Relaxed structures from a DFT study of the fcc Cu(111) / 7.5 S atoms per nm² / fcc Cu(111) junction

They can include metastable forms and reference structures, such as a clean host or a free molecule. Learned potentials proposed many of the starting structures, and made any amorphous part.

The stack (Cu124S5), relaxed in r2SCAN under constraints:
129
Lattice="8.7585 0 0 -4.3793 7.5851 0 0 0 34" pbc="T T F"
Cu 2.92 0 6.5
Cu 7.299 0 6.5
Cu 0.73 1.264 6.5
Cu 5.109 1.264 6.5
Cu -1.46 2.528 6.5
Cu 2.92 2.528 6.5
Cu 0.73 3.793 6.5
Cu 5.109 3.793 6.5
Cu -1.46 5.057 6.5
Cu 2.92 5.057 6.5
Cu -3.649 6.321 6.5
Cu 0.73 6.321 6.5
Cu 1.46 0 8.564
Cu 5.839 0 8.564
Cu -0.73 1.264 8.564
Cu 3.649 1.264 8.564
Cu 1.46 2.528 8.564
Cu 5.839 2.528 8.564
Cu -0.73 3.793 8.564
Cu 3.649 3.793 8.564
Cu -2.92 5.057 8.564
Cu 1.46 5.057 8.564
Cu -0.73 6.321 8.564
Cu 3.649 6.321 8.564
Cu 4.37 0.003 10.618
Cu 2.2 1.269 10.619
Cu 6.573 1.262 10.617
Cu 0.009 2.53 10.619
Cu 4.386 2.532 10.617
Cu -2.181 3.787 10.623
Cu 2.199 3.805 10.627
Cu 0 5.056 10.614
Cu 4.386 5.062 10.632
Cu -2.179 6.325 10.623
Cu 2.192 6.322 10.626
Cu -4.374 7.584 10.622
Cu 2.902 0.015 12.719
Cu 7.312 0.008 12.676
Cu 0.75 1.262 12.676
Cu 5.117 1.255 12.665
Cu -1.438 2.516 12.685
Cu 2.938 2.551 12.677
Cu 0.732 3.805 12.674
Cu 5.124 3.786 12.684
Cu -1.453 5.054 12.684
Cu 2.929 5.073 12.7
Cu -3.613 6.343 12.677
Cu 0.712 6.329 12.661
Cu -0.716 1.28 14.745
Cu 3.659 1.291 14.716
Cu 1.436 2.512 14.678
Cu 5.869 2.507 14.716
Cu -2.923 5.065 14.721
Cu -0.72 6.374 14.73
Cu 5.855 0.009 14.755
Cu -0.75 3.79 14.776
Cu 3.627 3.789 14.793
Cu 1.387 5.025 14.757
Cu 1.473 0.024 14.893
S 3.578 6.191 14.869
Cu 4.493 0.184 16.806
Cu 6.752 1.286 16.81
S 0.654 1.416 16.783
S 4.009 2.665 16.828
Cu 1.843 3.648 16.819
Cu 6.34 3.73 16.809
Cu -0.064 5.166 16.812
S -2.202 6.022 16.843
Cu 2.21 6.265 16.819
Cu 1.455 0.011 18.724
S 3.555 6.242 18.79
Cu 5.838 0.008 18.865
Cu -0.733 1.271 18.884
Cu 3.637 1.277 18.909
Cu 1.416 2.503 18.947
Cu 5.847 2.499 18.907
Cu -0.763 3.779 18.857
Cu 3.604 3.791 18.86
Cu 1.38 5.014 18.876
Cu 5.822 5.04 18.915
Cu -0.738 6.367 18.898
Cu 2.165 1.224 20.924
Cu 6.544 3.796 20.948
Cu -0.023 5.047 20.945
Cu -2.198 6.328 20.941
Cu 2.183 6.301 20.948
Cu 0.001 7.58 20.938
Cu 4.381 7.578 20.923
Cu 6.553 1.266 20.962
Cu -0.038 2.515 20.969
Cu 4.35 2.527 20.959
Cu 2.158 3.757 20.962
Cu 4.367 5.025 20.963
Cu 0.719 1.249 23.007
Cu 5.098 1.254 23.007
Cu 2.9 2.506 23.012
Cu 7.281 2.528 23.018
Cu 0.715 3.783 23.014
Cu 5.096 3.781 23.02
Cu 2.906 5.04 23.008
Cu -1.47 5.052 23.01
Cu 0.726 6.311 22.996
Cu 5.095 6.312 22.998
Cu -1.464 7.576 23.011
Cu 2.915 7.574 23.001
Cu 3.645 1.255 25.065
Cu 8.024 1.255 25.065
Cu 1.455 2.52 25.065
Cu 5.834 2.52 25.065
Cu -0.734 3.784 25.065
Cu 3.645 3.784 25.065
Cu 1.455 5.048 25.065
Cu 5.834 5.048 25.065
Cu -0.734 6.312 25.065
Cu 3.645 6.312 25.065
Cu -2.924 7.576 25.065
Cu 1.455 7.576 25.065
Cu 2.185 1.255 27.13
Cu 6.564 1.255 27.13
Cu -0.005 2.52 27.13
Cu 4.375 2.52 27.13
Cu 2.185 3.784 27.13
Cu 6.564 3.784 27.13
Cu -0.005 5.048 27.13
Cu 4.375 5.048 27.13
Cu -2.194 6.312 27.13
Cu 2.185 6.312 27.13
Cu -0.005 7.576 27.13
Cu 4.375 7.576 27.13

The stack (Cu125S5), relaxed in r2SCAN under constraints:
130
Lattice="8.7585 0 0 -4.3793 7.5851 0 0 0 34" pbc="T T F"
Cu 2.92 0 6.5
Cu 7.299 0 6.5
Cu 0.73 1.264 6.5
Cu 5.109 1.264 6.5
Cu -1.46 2.528 6.5
Cu 2.92 2.528 6.5
Cu 0.73 3.793 6.5
Cu 5.109 3.793 6.5
Cu -1.46 5.057 6.5
Cu 2.92 5.057 6.5
Cu -3.649 6.321 6.5
Cu 0.73 6.321 6.5
Cu 1.46 0 8.564
Cu 5.839 0 8.564
Cu -0.73 1.264 8.564
Cu 3.649 1.264 8.564
Cu 1.46 2.528 8.564
Cu 5.839 2.528 8.564
Cu -0.73 3.793 8.564
Cu 3.649 3.793 8.564
Cu -2.92 5.057 8.564
Cu 1.46 5.057 8.564
Cu -0.73 6.321 8.564
Cu 3.649 6.321 8.564
Cu 2.207 1.267 10.62
Cu 6.573 1.267 10.61
Cu 0.01 2.535 10.613
Cu 4.386 2.529 10.626
Cu -2.18 3.788 10.619
Cu 2.203 3.796 10.636
Cu 0.001 5.055 10.624
Cu 4.391 5.056 10.632
Cu -2.179 6.325 10.623
Cu 2.195 6.317 10.622
Cu -4.371 7.582 10.62
Cu -0.002 7.584 10.62
Cu 2.928 0.004 12.706
Cu 7.302 0.009 12.651
Cu 5.114 1.248 12.677
Cu 0.753 1.274 12.656
Cu -1.436 2.52 12.675
Cu 2.938 2.525 12.706
Cu 0.751 3.808 12.688
Cu 5.129 3.777 12.689
Cu -1.465 5.057 12.687
Cu 2.944 5.063 12.7
Cu -3.622 6.324 12.68
Cu 0.724 6.315 12.675
Cu -0.712 1.238 14.701
Cu 1.431 2.546 14.739
Cu 5.863 2.501 14.71
Cu -0.721 3.782 14.719
Cu -2.89 7.584 14.744
Cu 1.469 7.573 14.73
Cu 3.65 1.246 14.821
Cu 3.637 3.73 14.78
Cu 5.818 5.039 14.786
Cu 1.455 5.065 14.781
Cu -0.709 6.318 14.756
S 3.664 6.277 14.913
S 0.877 1.147 16.872
S 5.748 1.135 16.874
Cu -1.193 2.451 16.874
Cu 2.724 2.576 16.874
Cu 4.967 3.513 16.874
Cu 0.653 4.052 16.874
S -1.862 4.833 16.875
Cu 2.969 5.11 16.875
Cu 0.768 6.466 16.874
Cu -1.565 7.384 16.874
S 3.664 6.279 18.835
Cu 3.647 1.246 18.929
Cu 1.486 -0.001 19.003
Cu -0.715 1.238 19.048
Cu 1.429 2.546 19.009
Cu 5.86 2.501 19.039
Cu 3.635 3.73 18.968
Cu -0.723 3.782 19.029
Cu 5.815 5.04 18.962
Cu 1.454 5.065 18.968
Cu -0.711 6.318 18.992
Cu 1.466 7.574 19.018
Cu 2.925 0.004 21.042
Cu 2.935 2.526 21.042
Cu 2.941 5.064 21.049
Cu 7.299 0.009 21.098
Cu 5.112 1.248 21.072
Cu 0.751 1.274 21.093
Cu -1.439 2.52 21.074
Cu 0.748 3.809 21.06
Cu 5.126 3.777 21.06
Cu -1.468 5.057 21.061
Cu -3.625 6.325 21.068
Cu 0.722 6.315 21.074
Cu 4.374 -0.001 23.129
Cu 2.204 1.268 23.129
Cu 6.57 1.267 23.138
Cu 0.007 2.536 23.135
Cu 4.383 2.529 23.123
Cu -2.183 3.789 23.13
Cu 2.2 3.797 23.113
Cu -0.002 5.056 23.125
Cu 4.388 5.057 23.117
Cu -2.183 6.325 23.125
Cu 2.192 6.317 23.127
Cu -4.374 7.583 23.128
Cu 1.457 0.001 25.184
Cu 5.836 0.001 25.184
Cu 3.646 1.265 25.184
Cu 8.025 1.265 25.184
Cu 1.457 2.529 25.184
Cu 5.836 2.529 25.184
Cu -0.733 3.793 25.184
Cu 3.646 3.793 25.184
Cu 1.457 5.057 25.184
Cu 5.836 5.057 25.184
Cu -0.733 6.322 25.184
Cu 3.646 6.322 25.184
Cu 2.916 0.001 27.249
Cu 7.296 0.001 27.249
Cu 0.727 1.265 27.249
Cu 5.106 1.265 27.249
Cu 2.916 2.529 27.249
Cu 7.296 2.529 27.249
Cu 0.727 3.793 27.249
Cu 5.106 3.793 27.249
Cu -1.463 5.057 27.249
Cu 2.916 5.057 27.249
Cu 0.727 6.322 27.249
Cu 5.106 6.322 27.249

The stack (Cu125S5), relaxed in r2SCAN under constraints:
130
Lattice="8.7585 0 0 -4.3793 7.5851 0 0 0 34" pbc="T T F"
Cu 2.92 0 6.5
Cu 7.299 0 6.5
Cu 0.73 1.264 6.5
Cu 5.109 1.264 6.5
Cu -1.46 2.528 6.5
Cu 2.92 2.528 6.5
Cu 0.73 3.793 6.5
Cu 5.109 3.793 6.5
Cu -1.46 5.057 6.5
Cu 2.92 5.057 6.5
Cu -3.649 6.321 6.5
Cu 0.73 6.321 6.5
Cu 1.46 0 8.564
Cu 5.839 0 8.564
Cu -0.73 1.264 8.564
Cu 3.649 1.264 8.564
Cu 1.46 2.528 8.564
Cu 5.839 2.528 8.564
Cu -0.73 3.793 8.564
Cu 3.649 3.793 8.564
Cu -2.92 5.057 8.564
Cu 1.46 5.057 8.564
Cu -0.73 6.321 8.564
Cu 3.649 6.321 8.564
Cu 0.007 0.003 10.634
Cu 4.379 0.007 10.622
Cu 2.2 1.266 10.614
Cu 6.584 1.26 10.632
Cu 0.01 2.53 10.616
Cu 4.394 2.526 10.621
Cu -2.178 3.79 10.625
Cu 2.193 3.796 10.612
Cu 0.001 5.06 10.625
Cu 4.39 5.057 10.619
Cu -2.187 6.324 10.631
Cu 2.194 6.325 10.619
Cu 2.919 5.04 12.649
Cu 2.924 0.009 12.693
Cu 7.31 0.012 12.704
Cu 0.757 1.287 12.685
Cu 5.144 1.266 12.694
Cu -1.429 2.529 12.696
Cu 2.943 2.542 12.663
Cu 0.733 3.8 12.681
Cu 5.141 3.786 12.686
Cu -1.464 5.059 12.698
Cu -3.635 6.325 12.692
Cu 0.72 6.335 12.671
Cu 3.713 1.293 14.704
Cu 1.478 2.5 14.734
Cu 3.689 3.8 14.74
Cu 1.445 5.047 14.745
Cu -0.701 6.335 14.731
S 3.501 6.26 14.71
Cu 1.508 0.027 14.751
Cu 5.855 0.031 14.813
Cu -0.705 1.323 14.787
Cu 5.88 2.588 14.775
Cu -0.71 3.838 14.788
Cu -2.91 5.074 14.789
S 2.329 3.441 16.714
Cu -0.032 0.171 16.916
Cu 2.312 1.149 16.885
Cu 6.65 1.448 16.902
Cu 0.038 2.667 16.9
Cu 4.5 2.73 16.892
Cu -2.136 3.963 16.91
Cu 0.05 5.202 16.899
S -2.593 6.387 16.854
S 0.603 7.462 17.004
Cu 7.368 0.181 19.033
Cu 0.766 1.398 19.039
Cu 5.144 1.412 19.015
Cu 2.952 2.63 18.977
Cu -1.415 2.667 18.99
Cu 0.75 3.918 19.009
Cu 5.177 3.892 19.04
Cu -3.562 6.455 19.012
Cu 2.979 0.121 19.099
Cu -1.386 5.16 19.056
Cu 0.79 6.428 19.062
S 3.071 5.384 19.186
Cu 4.456 0.128 21.116
Cu 0.086 0.159 21.133
Cu 2.254 1.42 21.083
Cu 6.639 1.413 21.101
Cu 4.437 2.636 21.105
Cu 0.061 2.682 21.097
Cu -2.139 3.924 21.118
Cu 2.25 3.925 21.075
Cu 0.046 5.193 21.124
Cu 4.469 5.195 21.127
Cu -2.123 6.457 21.114
Cu 2.254 6.484 21.144
Cu 5.905 0.144 23.177
Cu 1.531 0.15 23.171
Cu -0.668 1.411 23.171
Cu 3.706 1.402 23.175
Cu 1.524 2.678 23.16
Cu 5.893 2.67 23.176
Cu -0.672 3.935 23.177
Cu 3.711 3.933 23.163
Cu -2.86 5.199 23.174
Cu 1.522 5.196 23.174
Cu -0.669 6.463 23.182
Cu 3.716 6.468 23.187
Cu 2.975 0.145 25.232
Cu 7.354 0.145 25.232
Cu 0.785 1.409 25.232
Cu 5.165 1.409 25.232
Cu -1.404 2.673 25.232
Cu 2.975 2.673 25.232
Cu 0.785 3.937 25.232
Cu 5.165 3.937 25.232
Cu -1.404 5.202 25.232
Cu 2.975 5.202 25.232
Cu -3.594 6.466 25.232
Cu 0.785 6.466 25.232
Cu 0.055 0.145 27.296
Cu 4.435 0.145 27.296
Cu 2.245 1.409 27.296
Cu 6.624 1.409 27.296
Cu 0.055 2.673 27.296
Cu 4.435 2.673 27.296
Cu -2.134 3.937 27.296
Cu 2.245 3.937 27.296
Cu 0.055 5.202 27.296
Cu 4.435 5.202 27.296
Cu -2.134 6.466 27.296
Cu 2.245 6.466 27.296

The stack (Cu124S5), relaxed in r2SCAN under constraints:
129
Lattice="8.7585 0 0 -4.3793 7.5851 0 0 0 34" pbc="T T F"
Cu 2.92 0 6.5
Cu 7.299 0 6.5
Cu 0.73 1.264 6.5
Cu 5.109 1.264 6.5
Cu -1.46 2.528 6.5
Cu 2.92 2.528 6.5
Cu 0.73 3.793 6.5
Cu 5.109 3.793 6.5
Cu -1.46 5.057 6.5
Cu 2.92 5.057 6.5
Cu -3.649 6.321 6.5
Cu 0.73 6.321 6.5
Cu 1.46 0 8.564
Cu 5.839 0 8.564
Cu -0.73 1.264 8.564
Cu 3.649 1.264 8.564
Cu 1.46 2.528 8.564
Cu 5.839 2.528 8.564
Cu -0.73 3.793 8.564
Cu 3.649 3.793 8.564
Cu -2.92 5.057 8.564
Cu 1.46 5.057 8.564
Cu -0.73 6.321 8.564
Cu 3.649 6.321 8.564
Cu 2.202 1.268 10.621
Cu 6.575 1.264 10.611
Cu 0.012 2.526 10.622
Cu 4.388 2.527 10.621
Cu -2.175 3.782 10.611
Cu 2.203 3.798 10.631
Cu 0.006 5.053 10.614
Cu 4.39 5.064 10.63
Cu -2.184 6.324 10.626
Cu 2.191 6.323 10.622
Cu -4.371 7.583 10.631
Cu -0.007 7.584 10.618
Cu 2.907 0.006 12.709
Cu 7.3 0.012 12.666
Cu 5.127 1.245 12.67
Cu 0.765 1.258 12.691
Cu -1.435 2.511 12.683
Cu 2.951 2.539 12.69
Cu 0.743 3.787 12.682
Cu 5.137 3.785 12.667
Cu -1.455 5.039 12.659
Cu 2.935 5.068 12.685
Cu -3.621 6.333 12.707
Cu 0.715 6.317 12.668
Cu 3.686 1.25 14.723
Cu -0.719 1.254 14.72
Cu 1.527 2.5 14.725
Cu 5.849 2.548 14.721
Cu -2.88 5.044 14.737
Cu -0.743 6.298 14.685
Cu -0.723 3.767 14.769
Cu 3.687 3.791 14.761
Cu 1.413 5.009 14.756
Cu 1.461 7.551 14.775
S 3.536 6.301 14.85
Cu -2.882 7.577 14.914
S 5.064 0.871 16.816
S 0.505 1.39 16.816
Cu 7.166 2.37 16.815
Cu 3.158 2.536 16.815
Cu 0.817 3.676 16.815
Cu 5.245 3.94 16.815
Cu 2.905 5.104 16.816
S -2.077 6.131 16.816
Cu 0.461 6.088 16.816
Cu -2.883 7.577 18.717
S 3.535 6.301 18.781
Cu 3.684 1.249 18.908
Cu -0.721 1.254 18.911
Cu 1.525 2.5 18.906
Cu 5.848 2.547 18.909
Cu -0.725 3.766 18.862
Cu 3.685 3.79 18.87
Cu -2.882 5.043 18.894
Cu 1.412 5.009 18.875
Cu -0.745 6.298 18.946
Cu 1.46 7.55 18.857
Cu 2.905 0.005 20.922
Cu 0.763 1.257 20.94
Cu -1.437 2.511 20.948
Cu 2.949 2.539 20.941
Cu 0.741 3.786 20.949
Cu 2.933 5.067 20.946
Cu -3.624 6.333 20.923
Cu 7.298 0.012 20.965
Cu 5.125 1.244 20.961
Cu 5.134 3.785 20.964
Cu -1.458 5.038 20.972
Cu 0.712 6.316 20.963
Cu 2.199 1.267 23.01
Cu 6.572 1.263 23.02
Cu 0.009 2.525 23.009
Cu 4.385 2.527 23.01
Cu -2.178 3.781 23.02
Cu 2.2 3.797 23
Cu 0.003 5.052 23.017
Cu 4.387 5.063 23.001
Cu -2.187 6.324 23.005
Cu 2.188 6.323 23.009
Cu -4.373 7.582 23
Cu -0.01 7.583 23.013
Cu 1.456 -0.001 25.067
Cu 5.836 -0.001 25.067
Cu 3.646 1.264 25.067
Cu 8.025 1.264 25.067
Cu 1.456 2.528 25.067
Cu 5.836 2.528 25.067
Cu -0.733 3.792 25.067
Cu 3.646 3.792 25.067
Cu 1.456 5.056 25.067
Cu 5.836 5.056 25.067
Cu -0.733 6.32 25.067
Cu 3.646 6.32 25.067
Cu 2.916 -0.001 27.131
Cu 7.295 -0.001 27.131
Cu 0.726 1.264 27.131
Cu 5.106 1.264 27.131
Cu 2.916 2.528 27.131
Cu 7.295 2.528 27.131
Cu 0.726 3.792 27.131
Cu 5.106 3.792 27.131
Cu -1.463 5.056 27.131
Cu 2.916 5.056 27.131
Cu 0.726 6.32 27.131
Cu 5.106 6.32 27.131

The stack (Cu123S5), relaxed in r2SCAN under constraints:
128
Lattice="8.7585 0 0 -4.3793 7.5851 0 0 0 34" pbc="T T F"
Cu 2.92 0 6.5
Cu 7.299 0 6.5
Cu 0.73 1.264 6.5
Cu 5.109 1.264 6.5
Cu -1.46 2.528 6.5
Cu 2.92 2.528 6.5
Cu 0.73 3.793 6.5
Cu 5.109 3.793 6.5
Cu -1.46 5.057 6.5
Cu 2.92 5.057 6.5
Cu -3.649 6.321 6.5
Cu 0.73 6.321 6.5
Cu 1.46 0 8.564
Cu 5.839 0 8.564
Cu -0.73 1.264 8.564
Cu 3.649 1.264 8.564
Cu 1.46 2.528 8.564
Cu 5.839 2.528 8.564
Cu -0.73 3.793 8.564
Cu 3.649 3.793 8.564
Cu -2.92 5.057 8.564
Cu 1.46 5.057 8.564
Cu -0.73 6.321 8.564
Cu 3.649 6.321 8.564
Cu 2.201 1.266 10.62
Cu 6.581 1.264 10.623
Cu 0.006 2.533 10.619
Cu 4.387 2.525 10.62
Cu -2.177 3.781 10.618
Cu 2.198 3.797 10.622
Cu 0.002 5.058 10.619
Cu 4.392 5.057 10.625
Cu -2.185 6.326 10.625
Cu 2.195 6.327 10.625
Cu -4.373 7.583 10.632
Cu -0.007 7.584 10.617
Cu 2.914 0.006 12.712
Cu 7.31 0.01 12.695
Cu 5.125 1.243 12.665
Cu 0.748 1.275 12.666
Cu -1.434 2.514 12.711
Cu 2.941 2.532 12.686
Cu 0.741 3.804 12.684
Cu 5.129 3.777 12.674
Cu -1.467 5.052 12.665
Cu 2.935 5.06 12.671
Cu -3.627 6.323 12.69
Cu 0.724 6.32 12.671
Cu 3.66 1.243 14.749
Cu 1.473 2.544 14.707
Cu 5.836 2.506 14.716
Cu -0.747 3.784 14.74
Cu 3.659 3.782 14.739
Cu 1.451 5.054 14.743
Cu -0.734 6.302 14.718
Cu 1.486 0.016 14.801
Cu -0.718 1.285 14.808
Cu 5.833 5.054 14.759
Cu 1.468 7.571 14.756
S 3.719 6.417 14.89
S 5.11 1.1 16.8
S 0.815 1.385 16.784
Cu 2.931 2.58 16.805
Cu 5.123 3.74 16.8
Cu 0.751 3.836 16.804
S -1.607 4.953 16.804
Cu 2.981 5.165 16.802
Cu 0.692 6.32 16.8
S 3.736 6.445 18.669
Cu 1.48 0.02 18.802
Cu -0.723 1.288 18.805
Cu 5.804 5.069 18.834
Cu 1.486 7.56 18.839
Cu 3.655 1.234 18.852
Cu 1.468 2.549 18.892
Cu 5.833 2.508 18.88
Cu -0.765 3.782 18.857
Cu 3.648 3.774 18.869
Cu 1.441 5.048 18.867
Cu -0.742 6.309 18.875
Cu 0.002 0.021 20.938
Cu 2.196 1.251 20.904
Cu 6.567 1.275 20.907
Cu -0.024 2.534 20.903
Cu 4.364 2.539 20.929
Cu 2.175 3.781 20.943
Cu 6.546 3.812 20.908
Cu 0.005 5.056 20.928
Cu 4.364 5.065 20.924
Cu -2.187 6.331 20.907
Cu 2.186 6.318 20.932
Cu 0.013 7.582 20.904
Cu 2.928 0.003 22.98
Cu 7.3 0.007 22.978
Cu 0.734 1.274 22.971
Cu 5.111 1.27 22.973
Cu -1.464 2.537 22.98
Cu 2.919 2.523 22.99
Cu 0.723 3.791 22.989
Cu 5.107 3.8 22.982
Cu -1.458 5.062 22.973
Cu 2.919 5.06 22.981
Cu -3.646 6.328 22.977
Cu 0.731 6.324 22.981
Cu 1.468 0.004 25.037
Cu 5.847 0.004 25.037
Cu -0.722 1.268 25.037
Cu 3.658 1.268 25.037
Cu 1.468 2.532 25.037
Cu 5.847 2.532 25.037
Cu -0.722 3.797 25.037
Cu 3.658 3.797 25.037
Cu -2.911 5.061 25.037
Cu 1.468 5.061 25.037
Cu -0.722 6.325 25.037
Cu 3.658 6.325 25.037
Cu 0.008 0.004 27.102
Cu 4.387 0.004 27.102
Cu 2.198 1.268 27.102
Cu 6.577 1.268 27.102
Cu 0.008 2.532 27.102
Cu 4.387 2.532 27.102
Cu -2.181 3.797 27.102
Cu 2.198 3.797 27.102
Cu 0.008 5.061 27.102
Cu 4.387 5.061 27.102
Cu -2.182 6.325 27.102
Cu 2.198 6.325 27.102

The stack (Cu124S5), relaxed in r2SCAN under constraints:
129
Lattice="8.7585 0 0 -4.3793 7.5851 0 0 0 34" pbc="T T F"
Cu 2.92 0 6.5
Cu 7.299 0 6.5
Cu 0.73 1.264 6.5
Cu 5.109 1.264 6.5
Cu -1.46 2.528 6.5
Cu 2.92 2.528 6.5
Cu 0.73 3.793 6.5
Cu 5.109 3.793 6.5
Cu -1.46 5.057 6.5
Cu 2.92 5.057 6.5
Cu -3.649 6.321 6.5
Cu 0.73 6.321 6.5
Cu 1.46 0 8.564
Cu 5.839 0 8.564
Cu -0.73 1.264 8.564
Cu 3.649 1.264 8.564
Cu 1.46 2.528 8.564
Cu 5.839 2.528 8.564
Cu -0.73 3.793 8.564
Cu 3.649 3.793 8.564
Cu -2.92 5.057 8.564
Cu 1.46 5.057 8.564
Cu -0.73 6.321 8.564
Cu 3.649 6.321 8.564
Cu 0.005 0.004 10.615
Cu 4.385 0.002 10.615
Cu 2.201 1.264 10.627
Cu 6.575 1.257 10.63
Cu 0.008 2.533 10.623
Cu 4.389 2.52 10.625
Cu -2.182 3.79 10.621
Cu 2.2 3.795 10.627
Cu 4.386 5.048 10.615
Cu 0.008 5.057 10.615
Cu -2.178 6.321 10.626
Cu 2.193 6.316 10.626
Cu -3.611 6.32 12.635
Cu 2.931 0.012 12.7
Cu 0.743 1.291 12.674
Cu 5.116 1.25 12.706
Cu -1.436 2.514 12.687
Cu 2.936 2.54 12.694
Cu 0.746 3.805 12.691
Cu 5.13 3.765 12.68
Cu -1.444 5.039 12.684
Cu 2.914 5.048 12.693
Cu 0.704 6.32 12.687
Cu 2.912 7.584 12.689
S 3.863 6.278 14.593
Cu 5.86 2.515 14.738
Cu 1.459 0.027 14.75
Cu 5.777 0.016 14.767
Cu 8.023 1.233 14.793
Cu 3.617 1.3 14.774
Cu 1.425 2.52 14.762
Cu -0.744 3.756 14.765
Cu 3.647 3.818 14.785
Cu -2.883 5.036 14.751
Cu 1.419 5.035 14.777
Cu -0.75 6.339 14.753
Cu 2.042 1.127 16.856
Cu 6.568 1.274 16.855
Cu -0.058 2.492 16.856
S 4.189 2.736 16.857
Cu 2.083 3.706 16.856
Cu 6.507 3.753 16.855
Cu -0.034 5.036 16.856
S -2.12 6.271 16.856
S 1.593 6.661 16.854
Cu 5.774 0.015 18.942
Cu 8.019 1.234 18.918
Cu 3.613 1.3 18.938
Cu 1.421 2.52 18.949
Cu -0.747 3.756 18.946
Cu 3.643 3.818 18.928
Cu 1.416 5.035 18.935
Cu 1.454 0.027 18.96
Cu 5.856 2.515 18.971
Cu -2.887 5.036 18.959
Cu -0.754 6.338 18.958
S 3.86 6.277 19.118
Cu 2.926 0.012 21.011
Cu 0.738 1.291 21.037
Cu 5.112 1.25 21.004
Cu -1.441 2.514 21.024
Cu 2.931 2.54 21.018
Cu 0.741 3.804 21.02
Cu 5.125 3.765 21.031
Cu -1.449 5.039 21.027
Cu 2.909 5.048 21.019
Cu 0.699 6.32 21.023
Cu 2.907 7.584 21.022
Cu -3.616 6.32 21.076
Cu -0.001 0.004 23.096
Cu 4.379 0.002 23.096
Cu 2.195 1.264 23.085
Cu 6.57 1.257 23.081
Cu 0.002 2.533 23.088
Cu 4.383 2.52 23.086
Cu -2.188 3.79 23.09
Cu 2.195 3.795 23.084
Cu 4.381 5.048 23.097
Cu 0.002 5.057 23.096
Cu -2.184 6.321 23.085
Cu 2.187 6.316 23.085
Cu 1.453 0 25.147
Cu 5.833 0 25.147
Cu 3.643 1.264 25.147
Cu 8.022 1.264 25.147
Cu 1.453 2.529 25.147
Cu 5.833 2.529 25.147
Cu -0.736 3.793 25.147
Cu 3.643 3.793 25.147
Cu 1.453 5.057 25.147
Cu 5.833 5.057 25.147
Cu -0.736 6.321 25.147
Cu 3.643 6.321 25.147
Cu 2.913 0 27.211
Cu 7.292 0 27.211
Cu 0.723 1.264 27.211
Cu 5.103 1.264 27.211
Cu 2.913 2.529 27.211
Cu 7.292 2.529 27.211
Cu 0.723 3.793 27.211
Cu 5.103 3.793 27.211
Cu -1.466 5.057 27.211
Cu 2.913 5.057 27.211
Cu 0.723 6.321 27.211
Cu 5.103 6.321 27.211
